Relaxed structures from a DFT study of the asymmetric 61.9° grain boundary (1 -5 5)/(-7 -1 1) (Σ17) in A15 Mo3Al

They can include metastable forms and reference structures, such as a clean host or a free molecule. Learned potentials proposed many of the starting structures, and made any amorphous part.

A form of the boundary (90 Al and 270 Mo atoms), relaxed in r2SCAN:
360
Lattice="6.9949 0 0.0039 3.4975 24.9768 0.0028 0.06 -9.5898 31.4638" pbc="T T T"
Al 1.749 12.488 0
Mo 7.007 1.229 0.128
Mo 6.096 17.484 0.051
Mo 7.01 3.684 0.383
Mo 2.635 9.922 0.359
Mo 7.839 19.937 0.354
Al 5.223 14.918 0.526
Mo 6.109 22.403 0.604
Mo 7.022 6.144 0.67
Mo 4.365 -0.115 0.876
Mo 4.374 12.351 0.866
Al 8.723 17.362 0.923
Mo 7.015 8.59 1.014
Mo 2.64 2.325 1.137
Al 5.217 19.82 1.206
Mo 4.399 4.779 1.385
Mo 2.603 14.79 1.385
Mo 6.984 11.022 1.487
Al 8.724 22.291 1.462
Al 1.741 -0.224 1.724
Mo 2.647 7.239 1.667
Mo 4.368 17.241 1.805
Al 5.273 2.215 1.993
Mo 7.007 13.453 1.993
Mo 4.384 9.684 2.078
Mo 9.588 19.712 2.083
Al 1.775 4.658 2.227
Mo 4.353 22.185 2.33
Al 5.27 7.115 2.539
Mo 6.954 15.878 2.473
Mo 6.125 -0.342 2.596
Mo 2.629 12.127 2.605
Mo 6.946 18.332 2.824
Mo 0.882 2.112 2.894
Al 1.764 9.555 2.944
Mo 6.964 20.83 3.046
Mo 6.188 4.55 3.09
Mo 4.357 14.574 3.163
Mo 6.978 23.314 3.312
Mo 7.912 6.974 3.377
Al 5.231 11.995 3.467
Mo 2.578 16.98 3.501
Mo 3.491 0.79 3.594
Mo 3.506 3.197 3.833
Mo 6.119 9.414 3.78
Mo 4.37 19.475 3.8
Al 8.753 14.407 4.025
Mo 9.595 21.975 4.042
Mo 3.528 5.63 4.058
Mo 0.911 -0.526 4.342
Mo 7.837 11.818 4.292
Mo 3.509 8.061 4.438
Mo 6.079 1.889 4.629
Al 5.228 16.897 4.561
Al 8.607 19.47 4.64
Mo 0.982 4.293 4.868
Mo 3.484 10.491 4.902
Mo 6.171 14.202 4.898
Al 5.335 21.89 4.893
Al 5.173 -0.639 5.136
Mo 6.196 6.746 5.099
Mo 7.852 16.666 5.304
Al 1.805 1.874 5.518
Al 5.298 4.269 5.54
Mo 7.842 9.082 5.483
Mo 3.534 12.908 5.521
Mo 6.094 19.394 5.7
Al 1.794 6.558 5.913
Mo 7.81 21.798 5.877
Mo 3.053 17.866 6.042
Mo 6.035 11.499 6.091
Mo 3.515 15.319 6.085
Al 5.237 9.014 6.316
Mo 2.596 -0.652 6.366
Mo 3.639 20.313 6.36
Mo 3.586 22.858 6.498
Mo 4.281 1.497 6.722
Mo 4.392 6.46 6.695
Al 8.684 11.302 6.715
Mo 8.091 13.916 6.728
Al 7.006 0.454 6.768
Mo 2.994 4.153 6.902
Mo 2.599 8.776 7.14
Mo 6.297 15.697 7.205
Mo 6.266 2.879 7.395
Mo 7.476 4.968 7.63
Mo 5.096 -1.241 7.704
Mo 5.281 13.299 7.698
Al 7.347 18.208 7.689
Mo 4.695 17.48 7.801
Mo 7.038 7.525 7.866
Mo 3.904 10.934 8.177
Mo 1.687 2.021 8.252
Mo 7.894 20.832 8.284
Al 2.499 6.432 8.445
Mo 8.992 16.259 8.409
Al 9.721 19.039 8.436
Mo 2.594 -2.539 8.535
Mo 6.367 10.064 8.57
Mo 4.514 8.206 8.745
Al 3.485 21.593 8.711
Mo 0.833 -0.803 8.995
Mo 5.095 5.409 8.982
Mo 2.743 13.527 9.03
Al 3.39 0.116 9.083
Mo 7.954 11.845 9.081
Mo 5.401 19.659 9.184
Mo 6.046 0.917 9.362
Al 7.133 14.377 9.405
Mo 4.475 15.189 9.548
Mo 4.313 2.669 9.598
Mo 1.866 8.939 9.653
Al 6.947 3.485 9.918
Mo 2.56 4.302 10.021
Mo 6.245 16.897 9.983
Mo 5.188 -1.854 10.083
Mo 5.333 12.37 10.221
Al 3.622 17.683 10.294
Mo 7.811 6.062 10.433
Mo 7.941 18.589 10.391
Mo 1.723 1.545 10.709
Al 3.484 6.885 10.755
Mo 6.146 7.797 10.766
Mo 9.659 20.301 10.837
Al 6.997 21.163 10.856
Mo 4.423 9.573 11.039
Mo 8.836 15.79 10.973
Mo 0.898 -2.944 11.135
Al 7.051 10.389 11.215
Mo 2.711 11.274 11.25
Mo 2.628 -1.244 11.396
Mo 5.243 4.961 11.438
Al 6.987 -0.392 11.599
Mo 7.958 12.983 11.661
Mo 5.329 19.216 11.721
Mo 4.353 0.468 11.76
Al 3.573 13.829 11.774
Mo 6.198 14.674 12.02
Mo 6.104 2.162 12.134
Mo 1.776 8.451 12.093
Al 3.489 3.024 12.275
Mo 4.456 16.374 12.423
Mo 5.259 -2.353 12.487
Mo 7.863 3.867 12.491
Al 7.069 17.232 12.597
Mo 5.316 11.894 12.699
Mo 9.676 18.093 12.799
Mo 2.614 5.577 12.861
Al 7.008 6.456 13.015
Mo 7.909 19.813 13.137
Mo 1.745 1.075 13.171
Mo 4.402 7.329 13.194
Mo 8.826 15.282 13.42
Al 3.548 20.663 13.358
Mo 2.659 -3.446 13.49
Mo 6.167 9.056 13.484
Al 3.546 9.925 13.602
Mo 7.934 10.781 13.776
Mo 0.898 -1.728 13.85
Mo 5.244 4.488 13.879
Al 3.507 -0.87 14.015
Mo 2.698 12.488 14.099
Mo 6.126 -0.022 14.202
Mo 5.303 18.705 14.156
Al 7.063 13.337 14.282
Mo 4.441 14.188 14.45
Mo 1.791 7.94 14.524
Mo 4.376 1.69 14.56
Al 7.003 2.538 14.75
Mo 6.184 15.89 14.833
Mo 5.272 -2.83 14.894
Mo 2.635 3.389 14.914
Al 3.554 16.747 15.021
Mo 5.309 11.386 15.152
Mo 7.919 17.605 15.195
Mo 7.885 5.109 15.257
Al 3.521 5.964 15.429
Mo 1.762 0.593 15.605
Mo 6.153 6.827 15.583
Mo 9.656 19.317 15.554
Al 3.536 -4.794 15.732
Mo 0.914 -3.929 15.91
Mo 4.417 8.562 15.881
Mo 8.808 14.795 15.859
Al 7.049 9.424 16.036
Mo 2.685 10.279 16.207
Mo 2.651 -2.217 16.27
Mo 5.261 4.002 16.312
Al 7.016 -1.358 16.443
Mo 4.386 -0.502 16.631
Mo 7.935 11.999 16.55
Mo 5.298 18.218 16.57
Al 3.567 12.85 16.714
Mo 8.779 7.448 16.94
Mo 6.194 13.698 16.904
Mo 6.129 1.2 17.014
Al 3.507 2.051 17.182
Mo 5.267 -3.317 17.308
Mo 4.444 15.41 17.262
Mo 7.872 2.9 17.365
Al 7.063 16.258 17.449
Mo 5.326 10.9 17.585
Mo 9.672 17.116 17.614
Mo 2.636 4.607 17.688
Al 7.024 5.464 17.862
Mo 1.744 0.107 18.044
Mo 4.403 6.332 17.98
Mo 7.911 18.834 17.974
Al 7.022 -5.274 18.106
Mo 2.661 -4.425 18.327
Mo 6.168 8.059 18.27
Mo 8.825 14.313 18.293
Al 3.562 8.932 18.449
Mo 7.956 9.812 18.603
Mo 0.894 -2.705 18.665
Mo 5.254 3.494 18.765
Al 3.501 -1.844 18.867
Mo 6.114 -0.986 19.041
Mo 2.707 11.521 18.974
Mo 5.311 17.741 18.977
Al 7.081 12.364 19.189
Mo 4.466 13.226 19.33
Mo 4.372 0.714 19.444
Mo 8.794 6.937 19.371
Mo 5.241 -3.828 19.743
Al 6.997 1.559 19.691
Mo 6.217 14.92 19.704
Mo 2.612 2.405 19.803
Al 3.583 15.78 19.865
Mo 5.327 10.427 20.026
Mo 7.942 16.632 20.068
Mo 7.859 4.115 20.214
Al 3.519 4.999 20.249
Mo 9.672 18.332 20.329
Mo 6.147 5.815 20.425
Mo 1.734 -0.402 20.491
Al 3.573 -5.775 20.608
Mo 0.911 -4.912 20.627
Mo 4.424 7.591 20.698
Al 7.086 8.503 20.709
Mo 8.847 13.843 20.755
Mo 2.759 9.327 21.031
Mo 2.629 -3.201 21.074
Al 6.948 -2.295 21.17
Mo 5.237 3.019 21.244
Mo 8.01 11.086 21.443
Mo 5.382 17.242 21.382
Mo 4.325 -1.509 21.481
Al 3.623 11.903 21.546
Mo 8.704 6.449 21.811
Mo 6.095 0.199 21.916
Mo 6.257 12.719 21.866
Al 3.437 1.011 22.059
Mo 4.524 14.472 22.102
Mo 5.169 -4.271 22.28
Mo 7.827 1.862 22.434
Mo 2.616 3.543 22.383
Al 7.18 15.272 22.381
Mo 5.475 9.979 22.482
Mo 9.737 16.192 22.469
Mo 6.056 7.182 22.719
Al 7.085 -6.205 22.753
Mo 4.203 5.324 22.894
Mo 7.976 17.927 22.93
Al 0.849 -3.651 23.028
Al 8.071 8.956 23.019
Mo 1.578 -0.871 23.055
Mo 2.676 -5.444 23.18
Mo 8.883 13.367 23.212
Mo 6.666 4.454 23.287
Mo 3.532 7.863 23.598
Mo 5.875 -2.092 23.664
Al 3.223 -2.819 23.775
Mo 5.289 2.089 23.766
Mo 3.094 10.421 23.834
Mo 5.474 16.629 23.76
Mo 4.304 12.509 24.069
Mo 4.273 -0.309 24.259
Mo 7.971 6.612 24.324
Mo 7.576 11.235 24.562
Mo 2.479 1.472 24.736
Al 1.886 4.087 24.749
Mo 6.289 13.892 24.742
Al 3.564 14.934 24.696
Mo 6.178 8.928 24.769
Mo 6.984 -7.47 24.966
Mo 6.931 -4.925 25.104
Al 5.333 6.374 25.148
Mo 7.974 16.04 25.099
Mo 7.517 -2.478 25.422
Mo 7.055 0.069 25.379
Mo 4.535 3.889 25.373
Mo 2.76 -6.41 25.587
Al 8.776 8.83 25.552
Mo 4.476 -4.006 25.764
Mo 7.036 2.48 25.943
Al 5.272 11.119 25.924
Al 8.765 13.514 25.946
Mo 2.728 6.306 25.982
Mo 2.718 -1.278 26.16
Al 5.397 16.027 26.328
Mo 4.374 8.642 26.365
Al 5.235 -6.502 26.571
Mo 4.399 1.187 26.566
Mo 7.086 4.897 26.562
Mo 9.588 11.095 26.596
Al 1.963 -4.082 26.824
Mo 4.491 13.499 26.835
Al 5.342 -1.509 26.903
Mo 7.061 7.327 27.026
Mo 9.659 15.915 27.122
Mo 2.733 3.57 27.172
Mo 0.975 -6.587 27.422
Al 1.817 0.981 27.439
Mo 7.042 9.758 27.406
Mo 7.064 12.191 27.631
Mo 6.2 -4.087 27.664
Mo 4.451 5.974 27.684
Mo 7.079 14.599 27.87
Mo 7.992 -1.592 27.963
Al 5.339 3.393 27.997
Mo 2.658 8.414 28.087
Mo 3.592 -7.926 28.152
Mo 6.213 0.814 28.301
Mo 3.606 -5.442 28.418
Mo 4.382 10.838 28.374
Al 8.806 5.833 28.52
Mo 3.624 -2.944 28.64
Mo 9.688 13.277 28.57
Mo 7.941 3.262 28.859
Al 5.3 8.273 28.925
Mo 4.445 15.731 28.868
Mo 3.616 -0.49 28.991
Mo 6.217 -6.796 29.134
Al 8.795 10.73 29.238
Mo 0.982 -4.324 29.381
Mo 6.186 5.704 29.386
Mo 3.563 1.936 29.471
Al 5.297 13.173 29.471
Mo 6.202 -1.853 29.659
Al 8.829 15.612 29.74
Mo 7.923 8.149 29.797
Al 1.846 -6.903 30.002
Mo 3.586 4.366 29.978
Mo 7.967 0.598 30.079
Mo 6.171 10.609 30.079
Al 5.353 -4.431 30.258
Mo 7.93 13.063 30.327
Al 1.847 -1.974 30.541
Mo 3.555 6.798 30.45
Mo 6.196 3.037 30.598
Mo 6.205 15.503 30.588
Mo 3.548 9.244 30.795
Mo 4.461 -7.015 30.861
Al 5.347 0.47 30.938
Mo 2.731 -4.549 31.11
Mo 7.935 5.466 31.105
Mo 3.56 11.704 31.081
Mo 3.563 14.159 31.336
Mo 4.474 -2.096 31.413

A form of the boundary (90 Al and 270 Mo atoms), relaxed in r2SCAN:
360
Lattice="6.9949 0 -0.0019 3.4975 24.9768 -0.003 0.1197 -9.6264 31.4621" pbc="T T T"
Al 1.749 12.488 0
Mo 6.1 17.485 0.044
Mo 7.007 1.229 0.132
Mo 7.842 19.937 0.347
Mo 7.01 3.685 0.388
Mo 2.63 9.923 0.365
Al 5.226 14.919 0.521
Mo 6.111 22.403 0.599
Mo 7.02 6.145 0.677
Mo 4.365 -0.117 0.875
Mo 4.374 12.353 0.865
Al 8.727 17.362 0.914
Mo 7.009 8.591 1.021
Mo 2.639 2.325 1.143
Al 5.22 19.819 1.198
Mo 4.397 4.776 1.392
Mo 2.607 14.79 1.379
Mo 6.984 11.022 1.489
Al 8.727 22.29 1.457
Al 1.742 -0.226 1.724
Mo 2.645 7.237 1.678
Mo 4.371 17.241 1.801
Al 5.274 2.215 1.996
Mo 7.008 13.455 1.99
Mo 4.38 9.684 2.08
Mo 9.591 19.712 2.075
Al 1.776 4.658 2.237
Mo 4.355 22.182 2.326
Al 5.261 7.113 2.543
Mo 6.959 15.878 2.465
Mo 6.126 -0.345 2.595
Mo 2.63 12.123 2.603
Mo 6.948 18.332 2.817
Mo 0.878 2.108 2.898
Al 1.757 9.55 2.956
Mo 6.968 20.827 3.039
Mo 6.19 4.549 3.095
Mo 4.359 14.575 3.157
Mo 6.981 23.311 3.31
Mo 7.899 6.98 3.381
Al 5.234 12 3.461
Mo 2.58 16.977 3.495
Mo 3.497 0.783 3.592
Mo 3.516 3.195 3.837
Mo 6.104 9.422 3.792
Mo 4.375 19.474 3.794
Al 8.759 14.405 4.022
Mo 9.598 21.971 4.039
Mo 3.527 5.628 4.073
Mo 0.91 -0.529 4.34
Mo 7.837 11.818 4.286
Mo 3.51 8.064 4.451
Mo 6.076 1.883 4.633
Al 5.232 16.898 4.553
Al 8.612 19.467 4.629
Mo 0.992 4.28 4.88
Mo 3.492 10.492 4.892
Mo 6.177 14.203 4.89
Al 5.338 21.884 4.886
Al 5.182 -0.651 5.136
Mo 6.171 6.758 5.102
Mo 7.854 16.662 5.3
Al 1.817 1.86 5.507
Al 5.31 4.285 5.542
Mo 7.809 9.091 5.5
Mo 3.548 12.915 5.52
Mo 6.101 19.39 5.695
Al 1.765 6.563 5.894
Mo 7.812 21.79 5.873
Mo 3.053 17.866 6.036
Mo 6.042 11.491 6.082
Mo 3.523 15.321 6.078
Mo 2.594 -0.665 6.368
Al 5.197 9.015 6.357
Mo 3.643 20.31 6.355
Mo 3.599 22.86 6.497
Mo 4.286 1.444 6.734
Mo 4.389 6.509 6.738
Al 8.702 11.319 6.696
Mo 8.09 13.908 6.722
Al 7.006 0.473 6.778
Mo 3.025 4.062 6.915
Mo 2.571 8.834 7.143
Mo 6.3 15.683 7.204
Mo 6.174 2.891 7.441
Mo 5.109 -1.26 7.708
Mo 7.587 4.858 7.657
Mo 5.289 13.278 7.705
Al 7.353 18.196 7.684
Mo 4.699 17.47 7.791
Mo 6.955 7.459 7.858
Mo 1.71 2.033 8.248
Mo 3.925 10.877 8.157
Mo 7.899 20.824 8.282
Mo 2.508 6.433 8.427
Mo 9.001 16.246 8.404
Al 9.728 19.031 8.432
Mo 2.598 -2.549 8.537
Mo 6.439 9.976 8.539
Al 3.491 21.583 8.709
Al 4.508 8.214 8.774
Mo 0.837 -0.815 8.993
Mo 5.146 5.406 8.996
Mo 7.931 11.822 9.046
Mo 2.766 13.491 9.022
Al 3.399 0.101 9.088
Mo 5.408 19.647 9.181
Mo 6.06 0.912 9.362
Al 7.15 14.363 9.398
Mo 4.48 15.17 9.538
Mo 4.334 2.654 9.625
Mo 1.907 8.926 9.663
Al 6.983 3.475 9.945
Mo 2.608 4.299 10.046
Mo 6.254 16.883 9.973
Mo 5.197 -1.866 10.086
Mo 5.352 12.361 10.222
Al 3.633 17.669 10.286
Mo 7.951 18.574 10.385
Mo 7.877 6.057 10.455
Mo 1.739 1.527 10.716
Al 3.555 6.903 10.764
Mo 6.21 7.797 10.757
Mo 9.669 20.285 10.834
Al 7.008 21.148 10.855
Mo 4.466 9.574 11.026
Mo 8.849 15.774 10.964
Mo 0.908 -2.959 11.135
Al 7.085 10.386 11.194
Mo 2.741 11.265 11.235
Mo 2.639 -1.262 11.399
Mo 5.262 4.944 11.444
Al 6.999 -0.407 11.602
Mo 7.978 12.967 11.648
Mo 5.341 19.2 11.717
Mo 4.364 0.451 11.766
Al 3.588 13.813 11.764
Mo 6.211 14.657 12.01
Mo 6.12 2.143 12.145
Mo 1.794 8.428 12.095
Al 3.506 3.001 12.297
Mo 4.467 16.358 12.414
Mo 5.273 -2.371 12.489
Mo 7.884 3.842 12.517
Al 7.082 17.214 12.589
Mo 5.336 11.874 12.691
Mo 9.689 18.077 12.793
Mo 2.648 5.557 12.87
Al 7.032 6.429 13.02
Mo 7.92 19.795 13.134
Mo 1.76 1.052 13.177
Mo 4.436 7.309 13.195
Mo 8.842 15.266 13.411
Al 3.562 20.644 13.357
Mo 2.674 -3.464 13.49
Mo 6.187 9.037 13.459
Al 3.567 9.906 13.586
Mo 7.953 10.761 13.764
Mo 0.913 -1.748 13.854
Mo 5.268 4.465 13.888
Al 3.523 -0.891 14.021
Mo 2.712 12.471 14.088
Mo 6.143 -0.043 14.21
Mo 5.318 18.687 14.152
Al 7.079 13.32 14.265
Mo 4.457 14.17 14.438
Mo 1.814 7.919 14.525
Mo 4.393 1.668 14.573
Al 7.019 2.513 14.762
Mo 6.199 15.873 14.824
Mo 5.288 -2.85 14.896
Mo 2.649 3.366 14.929
Al 3.569 16.727 15.013
Mo 5.325 11.368 15.141
Mo 7.935 17.586 15.187
Mo 7.904 5.083 15.268
Al 3.543 5.942 15.438
Mo 1.781 0.573 15.613
Mo 6.173 6.805 15.584
Mo 9.673 19.297 15.552
Al 3.553 -4.815 15.731
Mo 8.823 14.775 15.849
Mo 0.931 -3.949 15.909
Mo 4.431 8.542 15.877
Al 7.061 9.405 16.023
Mo 2.7 10.264 16.193
Mo 2.669 -2.239 16.274
Mo 5.279 3.98 16.32
Al 7.034 -1.38 16.448
Mo 7.955 11.982 16.532
Mo 4.404 -0.525 16.637
Mo 5.316 18.198 16.565
Al 3.585 12.835 16.699
Mo 8.79 7.429 16.936
Mo 6.211 13.68 16.889
Mo 6.147 1.178 17.023
Al 3.525 2.028 17.196
Mo 5.286 -3.339 17.309
Mo 4.46 15.391 17.251
Mo 7.892 2.877 17.373
Al 7.081 16.239 17.44
Mo 5.336 10.883 17.573
Mo 9.69 17.095 17.607
Mo 2.651 4.587 17.697
Al 7.037 5.442 17.876
Mo 4.416 6.31 18.002
Mo 7.93 18.812 17.972
Al 7.042 -5.297 18.104
Mo 1.762 0.082 18.051
Mo 2.684 -4.448 18.327
Mo 6.167 8.039 18.267
Mo 8.844 14.296 18.284
Al 3.571 8.919 18.441
Mo 7.956 9.791 18.591
Mo 0.914 -2.73 18.668
Mo 5.268 3.474 18.77
Al 3.522 -1.867 18.873
Mo 2.719 11.506 18.945
Mo 6.136 -1.01 19.047
Mo 5.33 17.719 18.972
Al 7.097 12.347 19.164
Mo 4.484 13.205 19.316
Mo 8.81 6.92 19.367
Mo 4.393 0.691 19.451
Mo 5.263 -3.852 19.745
Al 7.016 1.535 19.697
Mo 6.24 14.896 19.695
Mo 2.625 2.38 19.813
Al 3.605 15.754 19.859
Mo 5.341 10.403 20.017
Mo 7.964 16.609 20.062
Mo 7.863 4.082 20.226
Al 3.519 4.962 20.267
Mo 9.696 18.307 20.327
Mo 6.138 5.774 20.435
Mo 1.755 -0.426 20.497
Al 3.595 -5.8 20.606
Mo 0.934 -4.937 20.627
Mo 4.394 7.551 20.704
Al 7.049 8.445 20.697
Mo 8.865 13.82 20.745
Mo 2.726 9.291 21.007
Mo 2.653 -3.227 21.076
Al 6.971 -2.321 21.175
Mo 5.251 2.987 21.239
Mo 7.996 11.048 21.415
Mo 5.407 17.214 21.375
Mo 4.349 -1.535 21.488
Al 3.62 11.873 21.517
Mo 8.697 6.422 21.798
Mo 6.27 12.694 21.837
Mo 6.124 0.178 21.923
Al 3.454 0.984 22.063
Mo 4.543 14.436 22.099
Mo 5.196 -4.3 22.28
Mo 7.837 1.856 22.439
Mo 2.672 3.525 22.415
Al 7.205 15.247 22.373
Mo 5.457 9.942 22.465
Mo 9.767 16.163 22.468
Al 6.095 7.133 22.688
Al 7.112 -6.236 22.752
Mo 4.165 5.372 22.922
Mo 8.005 17.897 22.924
Al 0.876 -3.683 23.029
Mo 8.096 8.915 23.035
Mo 1.602 -0.898 23.057
Mo 2.704 -5.477 23.18
Mo 8.894 13.315 23.213
Mo 6.678 4.471 23.304
Mo 3.648 7.889 23.603
Mo 5.905 -2.123 23.67
Al 3.251 -2.848 23.777
Mo 5.315 2.069 23.756
Mo 3.017 10.49 23.805
Mo 5.494 16.608 23.753
Mo 4.43 12.457 24.021
Mo 4.304 -0.335 24.257
Mo 8.033 6.514 24.319
Mo 7.579 11.286 24.547
Mo 2.513 1.44 24.74
Mo 6.215 8.839 24.724
Mo 6.317 13.903 24.727
Al 3.597 14.875 24.683
Al 1.901 4.028 24.765
Mo 7.004 -7.512 24.965
Mo 6.96 -4.963 25.106
Al 5.407 6.333 25.104
Mo 8.009 16.013 25.093
Mo 7.551 -2.518 25.426
Mo 7.081 0.027 25.383
Mo 4.562 3.856 25.379
Mo 2.791 -6.442 25.589
Al 8.838 8.784 25.567
Mo 4.503 -4.042 25.766
Mo 7.056 2.433 25.941
Al 5.294 11.062 25.92
Mo 2.795 6.257 25.961
Al 8.786 13.487 25.954
Mo 2.749 -1.314 26.161
Al 5.422 15.999 26.325
Mo 4.432 8.59 26.36
Al 5.266 -6.536 26.576
Mo 4.426 1.145 26.571
Mo 7.112 4.856 26.569
Mo 9.612 11.068 26.582
Al 1.991 -4.119 26.832
Mo 4.527 13.465 26.828
Al 5.371 -1.55 26.908
Mo 7.093 7.284 27.011
Mo 9.693 15.876 27.121
Mo 2.766 3.53 27.176
Mo 1.006 -6.624 27.422
Al 1.845 0.942 27.439
Mo 7.077 9.72 27.388
Mo 7.088 12.152 27.624
Mo 6.229 -4.126 27.667
Mo 4.499 5.926 27.67
Mo 7.107 14.565 27.869
Mo 8.023 -1.629 27.966
Al 5.37 3.348 28
Mo 2.704 8.368 28.08
Mo 3.623 -7.963 28.151
Mo 6.244 0.773 28.304
Mo 3.636 -5.479 28.422
Mo 4.414 10.798 28.367
Al 8.846 5.798 28.505
Mo 3.656 -2.984 28.645
Mo 9.725 13.24 28.563
Mo 7.973 3.225 28.859
Al 5.342 8.234 28.918
Mo 4.478 15.693 28.866
Mo 3.644 -0.53 28.996
Mo 6.248 -6.834 29.135
Al 8.828 10.69 29.224
Mo 1.012 -4.364 29.386
Mo 6.223 5.664 29.381
Mo 3.595 1.893 29.471
Al 5.329 13.133 29.466
Mo 6.233 -1.893 29.661
Al 8.862 15.574 29.737
Mo 7.959 8.111 29.784
Al 1.876 -6.942 30.004
Mo 3.619 4.326 29.972
Mo 7.997 0.557 30.082
Mo 6.207 10.572 30.07
Al 5.384 -4.471 30.263
Mo 7.965 13.023 30.319
Mo 3.594 6.757 30.441
Al 1.877 -2.015 30.547
Mo 6.23 2.995 30.597
Mo 6.239 15.465 30.586
Mo 3.583 9.203 30.785
Mo 4.493 -7.055 30.862
Al 5.378 0.429 30.94
Mo 2.762 -4.589 31.115
Mo 7.974 5.425 31.097
Mo 3.594 11.663 31.073
Mo 3.597 14.119 31.329
Mo 4.504 -2.137 31.418
